Relaxed structures from a DFT study of the ligand transfer F* + Si(CH3)4 → CH3* + SiF(CH3)3, which hands CH3 to a top Ga atom (originally bonded to 5 F) on GaF3(01-12) at its fivefold site

They can include metastable forms and reference structures, such as a clean host or a free molecule. Learned potentials proposed many of the starting structures, and made any amorphous part.

A slab (C4F144Ga48H12Si), relaxed in r2SCAN+rVV10 with the first 56 atoms held:
209
Lattice="14.2072 0 0 0.9766 14.1736 0 0 0 27.5" pbc="T T F"
F 6.819 0.623 6
F 13.922 0.623 6
F 3.511 4.167 6.001
F 10.614 4.166 6
F 7.306 7.71 6
F 14.411 7.71 6
F 3.999 11.253 6
F 11.103 11.253 6
F 2.131 0.551 7.268
F 9.235 0.551 7.268
F 4.355 1.89 7.332
F 11.459 1.89 7.331
F 5.927 4.095 7.269
F 13.031 4.095 7.268
F 1.047 5.433 7.332
F 8.151 5.433 7.331
F 2.62 7.638 7.269
F 9.723 7.638 7.268
F 4.843 8.977 7.332
F 11.947 8.977 7.331
F 6.415 11.182 7.269
F 13.519 11.181 7.269
F 1.536 12.52 7.332
F 8.639 12.52 7.331
Ga 0.254 0.226 7.605
Ga 7.357 0.226 7.605
Ga 4.05 3.77 7.606
Ga 11.153 3.77 7.605
Ga 0.742 7.313 7.606
Ga 7.846 7.313 7.605
Ga 4.538 10.857 7.605
Ga 11.642 10.857 7.605
Ga 3.792 0.278 8.02
Ga 10.896 0.278 8.02
Ga 0.484 3.821 8.02
Ga 7.588 3.821 8.02
Ga 4.28 7.365 8.02
Ga 11.384 7.365 8.02
Ga 0.973 10.908 8.02
Ga 8.076 10.908 8.02
F 7.137 2.047 8.249
F 14.241 2.047 8.249
F 2.252 3.317 8.225
F 9.355 3.317 8.225
F 3.829 5.591 8.25
F 10.933 5.591 8.249
F 6.048 6.86 8.226
F 13.151 6.86 8.225
F 7.626 9.134 8.249
F 14.729 9.134 8.25
F 2.74 10.403 8.225
F 9.844 10.403 8.225
F 4.318 12.678 8.249
F 11.421 12.678 8.249
F 6.536 13.947 8.225
F 13.639 13.947 8.225
F 4.577 3.44 9.461
F 11.673 3.445 9.463
F 1.226 7.027 9.519
F 8.376 6.989 9.46
F 5.065 10.534 9.463
F 12.161 10.537 9.467
F 1.753 14.069 9.459
F 8.855 14.078 9.466
F 3.418 0.879 9.71
F 10.517 0.879 9.709
F 7.216 4.423 9.71
F 14.312 4.419 9.706
F 3.913 7.975 9.705
F 11.034 7.972 9.712
F 7.701 11.513 9.708
F 14.803 11.495 9.713
F 2.465 4.415 10.849
F 6.268 7.978 10.839
F 2.95 11.512 10.846
F 5.768 0.887 10.86
F 12.868 0.887 10.853
F 1.013 2.232 10.852
F 8.116 2.245 10.875
F 9.566 4.43 10.86
F 4.835 5.776 10.855
F 11.914 5.787 10.87
F 1.502 9.316 10.946
F 8.607 9.336 10.869
F 10.048 11.524 10.855
F 5.296 12.873 10.873
F 12.396 12.877 10.873
F 13.381 7.984 10.959
Ga 0.466 0.462 11.208
Ga 7.572 0.469 11.217
Ga 4.269 4.011 11.209
Ga 11.373 4.012 11.214
Ga 8.066 7.557 11.209
Ga 4.749 11.094 11.213
Ga 11.853 11.099 11.218
Ga 0.974 7.541 11.343
Ga 4.024 0.472 11.478
Ga 11.127 0.475 11.477
Ga 0.72 4.001 11.464
Ga 7.823 4.02 11.478
Ga 4.528 7.554 11.46
Ga 11.622 7.563 11.483
Ga 1.204 11.099 11.478
Ga 8.309 11.107 11.477
F 2.215 0.054 11.827
F 9.317 0.058 11.831
F 3.738 2.301 11.838
F 10.832 2.302 11.836
F 6.016 3.596 11.829
F 13.115 3.581 11.822
F 7.532 5.849 11.838
F 2.751 7.085 11.816
F 9.807 7.141 11.817
F 4.235 9.381 11.839
F 11.309 9.396 11.839
F 6.501 10.688 11.826
F 13.597 10.694 11.837
F 0.907 12.934 11.825
F 8.015 12.935 11.841
F 0.421 5.804 11.86
F 0.093 1.102 12.976
F 7.203 1.107 12.989
F 3.898 4.647 12.979
F 11 4.642 12.985
F 7.7 8.198 12.979
F 4.386 11.741 12.981
F 11.469 11.747 12.982
F 4.565 0.132 13.235
F 11.659 0.135 13.236
F 1.262 3.603 13.211
F 8.358 3.678 13.236
F 5.113 7.204 13.202
F 12.115 7.205 13.234
F 0.731 8.062 13.151
F 1.775 10.814 13.218
F 8.84 10.767 13.237
F 2.48 1.037 14.444
F 1.563 5.896 14.447
F 3.036 8.12 14.429
F 13.849 11.716 14.424
F 9.576 1.026 14.47
F 4.867 2.442 14.469
F 11.95 2.438 14.476
F 13.374 4.544 14.466
F 6.273 4.575 14.451
F 8.664 5.984 14.476
F 10.069 8.129 14.453
F 5.371 9.541 14.465
F 12.431 9.545 14.478
F 6.757 11.671 14.458
F 2.059 13.081 14.458
F 9.131 13.075 14.486
Ga 0.676 0.691 14.659
Ga 7.773 0.7 14.678
Ga 4.473 4.24 14.664
Ga 11.565 4.237 14.675
Ga 8.278 7.784 14.663
Ga 4.953 11.336 14.67
Ga 12.059 11.338 14.664
Ga 0.98 4.186 15.039
Ga 1.26 7.712 14.989
Ga 4.8 7.772 15.031
Ga 4.276 0.685 15.089
Ga 11.383 0.675 15.096
Ga 8.074 4.224 15.092
Ga 11.869 7.765 15.083
Ga 1.446 11.33 15.061
Ga 8.558 11.308 15.094
F 13.657 7.271 15.314
F 0.923 9.547 15.324
F 6.129 0.25 15.379
F 13.241 0.238 15.36
F 0.519 2.353 15.434
F 7.611 2.375 15.437
F 2.844 3.767 15.38
F 9.92 3.774 15.373
F 4.314 5.923 15.416
F 11.385 5.9 15.438
F 6.638 7.317 15.354
F 8.102 9.455 15.431
F 3.319 10.873 15.375
F 10.412 10.888 15.371
F 4.795 13.01 15.435
F 11.891 13.006 15.443
F 11.05 1.24 16.709
F 3.922 1.254 16.698
F 0.637 4.668 16.7
F 7.706 4.787 16.7
F 4.531 8.307 16.69
F 11.517 8.315 16.704
F 1.124 11.907 16.678
F 8.196 11.854 16.709
H 1.365 6.421 16.835
H 2.65 7.852 16.861
C 1.664 7.443 17.096
H 0.871 8.145 17.341
H 3.095 4.693 18.003
H 4.384 5.918 18.102
C 3.502 5.512 18.601
Si 2.224 6.829 18.886
H 14.493 5.33 19.121
H 3.785 8.709 19.201
H 3.826 5.09 19.555
C 0.69 6.167 19.693
C 2.919 8.322 19.742
H 14.122 6.931 19.779
H 2.182 9.123 19.826
H 0.919 5.81 20.7
H 3.241 8.06 20.752

A slab (C4F144Ga48H12Si), relaxed in r2SCAN+rVV10 with the first 56 atoms held:
209
Lattice="14.2072 0 0 0.9766 14.1736 0 0 0 27.5" pbc="T T F"
F 6.819 0.623 6
F 13.922 0.623 6
F 3.511 4.167 6.001
F 10.614 4.166 6
F 7.306 7.71 6
F 14.411 7.71 6
F 3.999 11.253 6
F 11.103 11.253 6
F 2.131 0.551 7.268
F 9.235 0.551 7.268
F 4.355 1.89 7.332
F 11.459 1.89 7.331
F 5.927 4.095 7.269
F 13.031 4.095 7.268
F 1.047 5.433 7.332
F 8.151 5.433 7.331
F 2.62 7.638 7.269
F 9.723 7.638 7.268
F 4.843 8.977 7.332
F 11.947 8.977 7.331
F 6.415 11.182 7.269
F 13.519 11.181 7.269
F 1.536 12.52 7.332
F 8.639 12.52 7.331
Ga 0.254 0.226 7.605
Ga 7.357 0.226 7.605
Ga 4.05 3.77 7.606
Ga 11.153 3.77 7.605
Ga 0.742 7.313 7.606
Ga 7.846 7.313 7.605
Ga 4.538 10.857 7.605
Ga 11.642 10.857 7.605
Ga 3.792 0.278 8.02
Ga 10.896 0.278 8.02
Ga 0.484 3.821 8.02
Ga 7.588 3.821 8.02
Ga 4.28 7.365 8.02
Ga 11.384 7.365 8.02
Ga 0.973 10.908 8.02
Ga 8.076 10.908 8.02
F 7.137 2.047 8.249
F 14.241 2.047 8.249
F 2.252 3.317 8.225
F 9.355 3.317 8.225
F 3.829 5.591 8.25
F 10.933 5.591 8.249
F 6.048 6.86 8.226
F 13.151 6.86 8.225
F 7.626 9.134 8.249
F 14.729 9.134 8.25
F 2.74 10.403 8.225
F 9.844 10.403 8.225
F 4.318 12.678 8.249
F 11.421 12.678 8.249
F 6.536 13.947 8.225
F 13.639 13.947 8.225
F 4.577 3.44 9.461
F 11.673 3.444 9.463
F 1.226 7.027 9.519
F 8.376 6.989 9.46
F 5.065 10.534 9.463
F 12.161 10.537 9.467
F 1.753 14.07 9.46
F 8.855 14.078 9.466
F 3.418 0.879 9.71
F 10.517 0.879 9.709
F 7.216 4.424 9.71
F 14.312 4.419 9.707
F 3.913 7.975 9.705
F 11.033 7.973 9.712
F 7.701 11.513 9.708
F 14.803 11.495 9.713
F 6.268 7.977 10.84
F 2.95 11.512 10.846
F 5.768 0.886 10.86
F 12.868 0.887 10.853
F 1.014 2.232 10.853
F 8.116 2.245 10.875
F 2.465 4.415 10.85
F 9.566 4.43 10.86
F 4.834 5.776 10.856
F 11.914 5.787 10.87
F 1.502 9.316 10.946
F 8.607 9.336 10.869
F 10.049 11.524 10.855
F 5.296 12.873 10.873
F 12.396 12.877 10.873
F 13.381 7.984 10.958
Ga 0.466 0.462 11.208
Ga 7.571 0.469 11.217
Ga 4.269 4.011 11.209
Ga 11.373 4.012 11.214
Ga 8.066 7.557 11.208
Ga 4.75 11.094 11.213
Ga 11.853 11.099 11.218
Ga 0.974 7.541 11.342
Ga 4.024 0.471 11.478
Ga 11.127 0.475 11.477
Ga 0.72 4.001 11.465
Ga 7.823 4.02 11.477
Ga 4.528 7.553 11.461
Ga 11.622 7.564 11.482
Ga 1.204 11.099 11.478
Ga 8.309 11.107 11.477
F 2.215 0.054 11.827
F 9.317 0.058 11.831
F 3.738 2.301 11.839
F 10.832 2.303 11.836
F 6.016 3.595 11.829
F 13.115 3.581 11.823
F 7.532 5.848 11.838
F 2.751 7.085 11.815
F 9.807 7.141 11.816
F 4.236 9.381 11.84
F 11.309 9.396 11.839
F 6.501 10.688 11.826
F 13.597 10.694 11.837
F 0.907 12.934 11.825
F 8.015 12.935 11.841
F 0.42 5.804 11.86
F 0.093 1.101 12.977
F 7.203 1.108 12.989
F 3.897 4.647 12.98
F 11.001 4.642 12.985
F 7.699 8.198 12.978
F 4.387 11.74 12.981
F 11.469 11.748 12.982
F 0.73 8.062 13.149
F 4.566 0.132 13.235
F 11.658 0.135 13.236
F 1.261 3.603 13.212
F 8.359 3.678 13.236
F 5.112 7.202 13.203
F 12.115 7.205 13.233
F 1.775 10.815 13.218
F 8.84 10.767 13.237
F 2.481 1.037 14.442
F 6.274 4.576 14.449
F 1.563 5.895 14.447
F 3.036 8.118 14.429
F 13.85 11.718 14.426
F 9.575 1.026 14.47
F 4.868 2.442 14.469
F 11.949 2.438 14.475
F 13.375 4.544 14.472
F 8.665 5.984 14.474
F 10.069 8.13 14.45
F 5.371 9.54 14.466
F 12.431 9.546 14.477
F 6.757 11.67 14.459
F 2.059 13.081 14.463
F 9.13 13.076 14.486
Ga 0.676 0.692 14.659
Ga 7.772 0.701 14.678
Ga 4.474 4.24 14.664
Ga 11.565 4.238 14.676
Ga 8.277 7.785 14.662
Ga 4.954 11.335 14.67
Ga 12.059 11.339 14.664
Ga 0.982 4.185 15.041
Ga 1.258 7.711 14.988
Ga 4.8 7.77 15.033
Ga 4.276 0.684 15.089
Ga 11.383 0.676 15.096
Ga 8.075 4.225 15.09
Ga 11.867 7.766 15.081
Ga 1.446 11.329 15.062
Ga 8.558 11.308 15.095
F 13.654 7.27 15.312
F 0.921 9.547 15.318
F 13.24 0.239 15.361
F 6.129 0.25 15.38
F 0.52 2.352 15.436
F 7.612 2.376 15.437
F 2.845 3.767 15.381
F 9.92 3.774 15.373
F 4.316 5.921 15.422
F 11.383 5.902 15.437
F 6.638 7.316 15.354
F 8.103 9.454 15.432
F 3.32 10.872 15.375
F 10.412 10.889 15.37
F 4.795 13.009 15.435
F 11.891 13.007 15.444
F 11.049 1.242 16.709
F 3.92 1.253 16.697
F 0.644 4.667 16.704
F 7.708 4.791 16.697
F 4.53 8.306 16.692
F 11.513 8.318 16.701
F 1.127 11.899 16.682
F 8.197 11.853 16.709
H 1.367 6.422 16.84
H 2.645 7.858 16.864
C 1.657 7.448 17.092
H 0.86 8.148 17.327
H 3.129 4.741 18.039
H 4.395 5.984 18.176
C 3.505 5.566 18.648
Si 2.199 6.862 18.897
H 14.511 5.309 19.131
H 3.706 8.787 19.202
H 3.804 5.148 19.613
C 0.665 6.177 19.685
H 14.07 6.917 19.725
C 2.849 8.382 19.742
H 2.089 9.162 19.815
H 0.877 5.861 20.71
H 3.174 8.138 20.757

A slab (C4F144Ga48H12Si), relaxed in r2SCAN+rVV10 with the first 56 atoms held:
209
Lattice="14.2072 0 0 0.9766 14.1736 0 0 0 27.5" pbc="T T F"
F 6.819 0.623 6
F 13.922 0.623 6
F 3.511 4.167 6.001
F 10.614 4.166 6
F 7.306 7.71 6
F 14.411 7.71 6
F 3.999 11.253 6
F 11.103 11.253 6
F 2.131 0.551 7.268
F 9.235 0.551 7.268
F 4.355 1.89 7.332
F 11.459 1.89 7.331
F 5.927 4.095 7.269
F 13.031 4.095 7.268
F 1.047 5.433 7.332
F 8.151 5.433 7.331
F 2.62 7.638 7.269
F 9.723 7.638 7.268
F 4.843 8.977 7.332
F 11.947 8.977 7.331
F 6.415 11.182 7.269
F 13.519 11.181 7.269
F 1.536 12.52 7.332
F 8.639 12.52 7.331
Ga 0.254 0.226 7.605
Ga 7.357 0.226 7.605
Ga 4.05 3.77 7.606
Ga 11.153 3.77 7.605
Ga 0.742 7.313 7.606
Ga 7.846 7.313 7.605
Ga 4.538 10.857 7.605
Ga 11.642 10.857 7.605
Ga 3.792 0.278 8.02
Ga 10.896 0.278 8.02
Ga 0.484 3.821 8.02
Ga 7.588 3.821 8.02
Ga 4.28 7.365 8.02
Ga 11.384 7.365 8.02
Ga 0.973 10.908 8.02
Ga 8.076 10.908 8.02
F 7.137 2.047 8.249
F 14.241 2.047 8.249
F 2.252 3.317 8.225
F 9.355 3.317 8.225
F 3.829 5.591 8.25
F 10.933 5.591 8.249
F 6.048 6.86 8.226
F 13.151 6.86 8.225
F 7.626 9.134 8.249
F 14.729 9.134 8.25
F 2.74 10.403 8.225
F 9.844 10.403 8.225
F 4.318 12.678 8.249
F 11.421 12.678 8.249
F 6.536 13.947 8.225
F 13.639 13.947 8.225
F 4.577 3.44 9.461
F 11.674 3.444 9.463
F 1.226 7.027 9.519
F 8.376 6.989 9.46
F 5.065 10.534 9.463
F 12.161 10.537 9.467
F 1.753 14.07 9.46
F 8.855 14.078 9.466
F 3.418 0.879 9.71
F 10.517 0.879 9.709
F 7.215 4.423 9.71
F 14.312 4.419 9.707
F 3.914 7.975 9.705
F 11.033 7.973 9.712
F 7.701 11.513 9.708
F 14.803 11.495 9.713
F 6.268 7.978 10.84
F 2.95 11.512 10.846
F 5.768 0.887 10.86
F 12.868 0.887 10.853
F 1.014 2.232 10.853
F 8.116 2.245 10.875
F 2.465 4.415 10.85
F 9.566 4.43 10.859
F 4.835 5.776 10.856
F 11.914 5.787 10.87
F 1.502 9.316 10.946
F 8.607 9.336 10.869
F 10.048 11.524 10.855
F 5.296 12.873 10.873
F 12.396 12.877 10.873
F 13.381 7.984 10.958
Ga 0.466 0.462 11.208
Ga 7.571 0.469 11.217
Ga 4.27 4.011 11.209
Ga 11.373 4.012 11.214
Ga 8.066 7.557 11.209
Ga 4.749 11.094 11.213
Ga 11.853 11.099 11.218
Ga 0.974 7.541 11.342
Ga 4.024 0.472 11.478
Ga 11.127 0.475 11.477
Ga 0.72 4.001 11.464
Ga 7.823 4.02 11.477
Ga 4.528 7.553 11.461
Ga 11.622 7.564 11.482
Ga 1.204 11.099 11.478
Ga 8.309 11.107 11.477
F 2.215 0.054 11.827
F 9.317 0.058 11.831
F 3.738 2.301 11.838
F 10.833 2.303 11.836
F 6.016 3.596 11.83
F 13.116 3.581 11.822
F 7.532 5.848 11.837
F 2.751 7.085 11.815
F 9.807 7.141 11.816
F 4.235 9.381 11.84
F 11.309 9.396 11.839
F 6.501 10.688 11.826
F 13.597 10.694 11.837
F 0.907 12.934 11.825
F 8.015 12.935 11.841
F 0.42 5.804 11.859
F 0.093 1.101 12.977
F 7.203 1.107 12.989
F 3.898 4.647 12.98
F 11.001 4.642 12.984
F 7.699 8.198 12.978
F 4.387 11.74 12.981
F 11.469 11.748 12.982
F 0.73 8.062 13.149
F 4.565 0.132 13.235
F 11.659 0.135 13.236
F 1.262 3.602 13.212
F 8.358 3.678 13.236
F 5.112 7.203 13.203
F 12.114 7.205 13.233
F 1.775 10.816 13.218
F 8.84 10.767 13.237
F 2.48 1.038 14.444
F 1.564 5.895 14.447
F 3.036 8.119 14.429
F 13.849 11.718 14.425
F 9.576 1.027 14.469
F 4.867 2.442 14.468
F 11.951 2.438 14.475
F 13.375 4.544 14.469
F 6.275 4.575 14.455
F 8.663 5.984 14.473
F 10.068 8.129 14.453
F 5.371 9.54 14.467
F 12.43 9.545 14.477
F 6.757 11.671 14.458
F 2.059 13.082 14.462
F 9.131 13.075 14.486
Ga 0.676 0.693 14.66
Ga 7.773 0.7 14.678
Ga 4.473 4.239 14.665
Ga 11.566 4.237 14.674
Ga 8.276 7.784 14.663
Ga 4.954 11.336 14.67
Ga 12.059 11.339 14.664
Ga 0.982 4.186 15.04
Ga 1.258 7.711 14.987
Ga 4.799 7.771 15.033
Ga 4.276 0.685 15.089
Ga 11.383 0.676 15.095
Ga 8.076 4.223 15.091
Ga 11.867 7.765 15.082
Ga 1.445 11.33 15.062
Ga 8.557 11.308 15.095
F 13.654 7.269 15.31
F 0.921 9.547 15.319
F 13.24 0.239 15.361
F 6.129 0.25 15.379
F 0.52 2.353 15.437
F 7.612 2.375 15.438
F 2.845 3.767 15.382
F 9.922 3.772 15.371
F 4.315 5.921 15.421
F 11.384 5.901 15.437
F 6.637 7.316 15.355
F 8.102 9.454 15.431
F 3.319 10.873 15.375
F 10.412 10.889 15.371
F 4.795 13.01 15.435
F 11.89 13.007 15.444
F 11.048 1.242 16.708
F 3.922 1.254 16.697
F 0.641 4.668 16.702
F 7.72 4.789 16.7
F 4.527 8.306 16.692
F 11.517 8.317 16.702
F 1.125 11.9 16.682
F 8.194 11.854 16.708
H 1.367 6.421 16.837
H 2.641 7.861 16.866
C 1.654 7.448 17.091
H 0.855 8.146 17.326
H 3.09 4.719 18.051
H 4.371 5.951 18.155
C 3.484 5.547 18.645
Si 2.193 6.857 18.896
H 14.486 5.327 19.124
H 3.733 8.753 19.206
H 3.794 5.138 19.61
C 0.653 6.186 19.685
H 14.067 6.935 19.735
C 2.86 8.37 19.738
H 2.115 9.167 19.793
H 0.866 5.858 20.705
H 3.165 8.13 20.76

A slab (CF143Ga48H3), relaxed in r2SCAN+rVV10 with the first 56 atoms held:
195
Lattice="14.2072 0 0 0.9766 14.1736 0 0 0 27.5" pbc="T T F"
F 6.819 0.623 6
F 13.922 0.623 6
F 3.511 4.167 6.001
F 10.614 4.166 6
F 7.306 7.71 6
F 14.411 7.71 6
F 3.999 11.253 6
F 11.103 11.253 6
F 2.131 0.551 7.268
F 9.235 0.551 7.268
F 4.355 1.89 7.332
F 11.459 1.89 7.331
F 5.927 4.095 7.269
F 13.031 4.095 7.268
F 1.047 5.433 7.332
F 8.151 5.433 7.331
F 2.62 7.638 7.269
F 9.723 7.638 7.268
F 4.843 8.977 7.332
F 11.947 8.977 7.331
F 6.415 11.182 7.269
F 13.519 11.181 7.269
F 1.536 12.52 7.332
F 8.639 12.52 7.331
Ga 0.254 0.226 7.605
Ga 7.357 0.226 7.605
Ga 4.05 3.77 7.606
Ga 11.153 3.77 7.605
Ga 0.742 7.313 7.606
Ga 7.846 7.313 7.605
Ga 4.538 10.857 7.605
Ga 11.642 10.857 7.605
Ga 3.792 0.278 8.02
Ga 10.896 0.278 8.02
Ga 0.484 3.821 8.02
Ga 7.588 3.821 8.02
Ga 4.28 7.365 8.02
Ga 11.384 7.365 8.02
Ga 0.973 10.908 8.02
Ga 8.076 10.908 8.02
F 7.137 2.047 8.249
F 14.241 2.047 8.249
F 2.252 3.317 8.225
F 9.355 3.317 8.225
F 3.829 5.591 8.25
F 10.933 5.591 8.249
F 6.048 6.86 8.226
F 13.151 6.86 8.225
F 7.626 9.134 8.249
F 14.729 9.134 8.25
F 2.74 10.403 8.225
F 9.844 10.403 8.225
F 4.318 12.678 8.249
F 11.421 12.678 8.249
F 6.536 13.947 8.225
F 13.639 13.947 8.225
F 4.583 3.438 9.46
F 11.673 3.447 9.472
F 1.207 7.034 9.546
F 8.374 6.991 9.46
F 5.062 10.539 9.464
F 12.159 10.544 9.468
F 1.751 14.059 9.456
F 8.857 14.084 9.467
F 3.415 0.881 9.709
F 10.519 0.886 9.708
F 7.226 4.421 9.714
F 14.265 4.459 9.673
F 3.922 7.962 9.711
F 11.045 7.975 9.713
F 7.702 11.519 9.707
F 14.806 11.486 9.717
F 0.995 2.221 10.784
F 2.471 4.407 10.809
F 6.265 7.976 10.838
F 2.946 11.515 10.85
F 5.767 0.894 10.859
F 12.869 0.895 10.859
F 8.12 2.252 10.879
F 9.58 4.438 10.898
F 4.841 5.764 10.874
F 11.919 5.784 10.874
F 8.607 9.342 10.866
F 10.046 11.536 10.855
F 5.292 12.879 10.874
F 12.396 12.886 10.871
F 13.388 7.974 10.998
F 1.5 9.307 10.977
Ga 0.462 0.454 11.203
Ga 7.571 0.475 11.217
Ga 4.277 4.008 11.21
Ga 11.384 4.016 11.227
Ga 8.062 7.563 11.21
Ga 4.744 11.093 11.218
Ga 11.848 11.106 11.222
Ga 0.719 3.997 11.36
Ga 0.978 7.537 11.405
Ga 4.025 0.472 11.474
Ga 11.125 0.479 11.475
Ga 7.825 4.025 11.486
Ga 4.531 7.552 11.48
Ga 11.618 7.57 11.487
Ga 1.202 11.092 11.488
Ga 8.307 11.112 11.477
F 2.21 0.072 11.83
F 9.319 0.07 11.838
F 3.732 2.303 11.831
F 10.842 2.309 11.843
F 6.016 3.592 11.841
F 13.14 3.582 11.829
F 7.529 5.849 11.84
F 2.76 7.051 11.807
F 9.803 7.136 11.801
F 4.23 9.381 11.836
F 11.299 9.405 11.834
F 6.5 10.695 11.823
F 13.59 10.701 11.84
F 0.901 12.937 11.823
F 8.012 12.945 11.838
F 0.438 5.761 11.876
F 0.101 1.109 12.984
F 7.2 1.12 12.987
F 3.847 4.61 13.001
F 11.106 4.643 13.026
F 7.699 8.204 12.974
F 4.389 11.753 12.979
F 11.466 11.773 12.981
F 1.28 3.453 13.081
F 4.56 0.161 13.241
F 11.673 0.152 13.238
F 8.38 3.686 13.24
F 5.121 7.183 13.206
F 12.088 7.208 13.231
F 0.767 7.997 13.217
F 1.766 10.814 13.223
F 8.836 10.784 13.238
F 2.473 1.067 14.45
F 11.985 2.467 14.432
F 6.278 4.577 14.415
F 1.477 5.756 14.423
F 3.055 8.115 14.37
F 10.047 8.142 14.414
F 5.385 9.553 14.414
F 13.843 11.76 14.422
F 2.077 13.074 14.404
F 9.583 1.05 14.473
F 4.82 2.473 14.51
F 8.664 5.99 14.487
F 12.407 9.577 14.47
F 6.752 11.695 14.465
F 9.131 13.096 14.472
Ga 0.694 0.658 14.655
Ga 7.775 0.712 14.675
Ga 11.56 4.234 14.746
Ga 4.483 4.271 14.682
Ga 8.262 7.799 14.669
Ga 4.951 11.327 14.67
Ga 12.061 11.37 14.666
Ga 1.058 4.062 14.8
F 13.444 4.481 14.963
Ga 4.766 7.807 15.048
Ga 4.279 0.674 15.103
Ga 11.389 0.699 15.082
Ga 8.069 4.239 15.09
Ga 11.846 7.802 15.082
Ga 1.442 11.326 15.074
Ga 8.552 11.323 15.098
Ga 1.29 7.72 15.158
F 6.625 7.325 15.337
F 13.592 7.284 15.288
F 6.127 0.267 15.38
F 13.268 0.299 15.38
F 7.601 2.384 15.426
F 9.911 3.753 15.394
F 4.324 5.915 15.448
F 11.358 5.902 15.44
F 8.101 9.476 15.434
F 0.877 9.595 15.351
F 3.318 10.875 15.372
F 10.412 10.933 15.375
F 4.779 13.016 15.424
F 11.899 13.049 15.449
F 0.591 2.387 15.478
F 2.797 3.803 15.454
F 1.148 12.037 16.642
F 3.894 1.255 16.699
F 11.109 1.336 16.679
F 7.68 4.777 16.697
F 11.398 8.331 16.684
F 4.564 8.392 16.679
F 8.2 11.906 16.7
H 2.361 6.344 17.04
C 1.726 7.227 16.988
H 0.793 7.046 17.522
H 2.26 8.048 17.461
